Relaxed crystal structures

LaCo4B (P6/mmm), relaxed in PBE:
{"group": "P6/mmm", "cell": {"a": 5.143, "c": 6.812}, "sites": [["La", "1a", 0, 0, 0], ["La", "1b", 0, 0, 0.5], ["Co", "2c", "1/3", "2/3", 0], ["Co", "6i", 0.5, 0, 0.2909], ["B", "2d", "1/3", "2/3", 0.5]]}

NbCo3Pt4 (P4/mmm), relaxed in r2SCAN:
{"group": "P4/mmm", "cell": {"a": 3.846, "c": 7.597}, "sites": [["Nb", "1a", 0, 0, 0], ["Co", "1c", 0.5, 0.5, 0], ["Co", "1b", 0, 0, 0.5], ["Co", "1d", 0.5, 0.5, 0.5], ["Pt", "4i", 0, 0.5, 0.2529]]}

NbCo3Pd4 (P4/mmm), relaxed in r2SCAN:
{"group": "P4/mmm", "cell": {"a": 3.796, "c": 7.662}, "sites": [["Nb", "1a", 0, 0, 0], ["Co", "1c", 0.5, 0.5, 0], ["Co", "1b", 0, 0, 0.5], ["Co", "1d", 0.5, 0.5, 0.5], ["Pd", "4i", 0, 0.5, 0.2532]]}

NbCo2Rh5 (P4/mmm), relaxed in r2SCAN:
{"group": "P4/mmm", "cell": {"a": 3.861, "c": 7.299}, "sites": [["Nb", "1a", 0, 0, 0], ["Rh", "1c", 0.5, 0.5, 0], ["Co", "1b", 0, 0, 0.5], ["Co", "1d", 0.5, 0.5, 0.5], ["Rh", "4i", 0, 0.5, 0.2644]]}

NbCo3Rh4 (P4/mmm), relaxed in r2SCAN:
{"group": "P4/mmm", "cell": {"a": 3.833, "c": 7.264}, "sites": [["Nb", "1a", 0, 0, 0], ["Co", "1c", 0.5, 0.5, 0], ["Co", "1b", 0, 0, 0.5], ["Co", "1d", 0.5, 0.5, 0.5], ["Rh", "4i", 0, 0.5, 0.2607]]}

NbCo3Rh6 (C2/m), relaxed in r2SCAN:
{"group": "C2/m", "cell": {"a": 13.861, "b": 3.689, "c": 5.406, "beta": 102.49}, "sites": [["Nb", "2a", 0, 0, 0], ["Co", "2c", 0, 0, 0.5], ["Co", "4i", 0.2026, 0, 0.5979], ["Rh", "4i", 0.2048, 0, 0.1129], ["Rh", "4i", 0.5989, 0, 0.7958], ["Rh", "4i", 0.6024, 0, 0.3153]]}

NbCo2Rh5 (P4/mmm), relaxed in r2SCAN:
{"group": "P4/mmm", "cell": {"a": 3.87, "c": 14.541}, "sites": [["Rh", "2f", 0, 0.5, 0], ["Nb", "2g", 0, 0, 0.1335], ["Rh", "2h", 0.5, 0.5, 0.1323], ["Rh", "4i", 0, 0.5, 0.2646], ["Co", "2g", 0, 0, 0.3834], ["Co", "2h", 0.5, 0.5, 0.3821], ["Rh", "2e", 0, 0.5, 0.5]]}

Nb2Co7Pt11 (P4/mmm), relaxed in r2SCAN:
{"group": "P4/mmm", "cell": {"a": 3.859, "c": 19.009}, "sites": [["Co", "1a", 0, 0, 0], ["Pt", "1c", 0.5, 0.5, 0], ["Pt", "4i", 0, 0.5, 0.1059], ["Nb", "2g", 0, 0, 0.2052], ["Co", "2h", 0.5, 0.5, 0.2053], ["Pt", "4i", 0, 0.5, 0.3062], ["Co", "2g", 0, 0, 0.4061], ["Co", "2h", 0.5, 0.5, 0.4042], ["Pt", "2e", 0, 0.5, 0.5]]}

NbCo4Pt5 (Pmmm), relaxed in r2SCAN:
{"group": "Pmmm", "cell": {"a": 3.85, "b": 3.859, "c": 18.771}, "sites": [["Co", "1a", 0, 0, 0], ["Pt", "1f", 0.5, 0.5, 0], ["Pt", "2r", 0, 0.5, 0.1074], ["Pt", "2s", 0.5, 0, 0.1074], ["Nb", "2q", 0, 0, 0.2079], ["Co", "2t", 0.5, 0.5, 0.2079], ["Pt", "2r", 0, 0.5, 0.3101], ["Pt", "2s", 0.5, 0, 0.3103], ["Co", "2q", 0, 0, 0.4111], ["Co", "2t", 0.5, 0.5, 0.4094], ["Co", "1d", 0.5, 0, 0.5], ["Pt", "1g", 0, 0.5, 0.5]]}
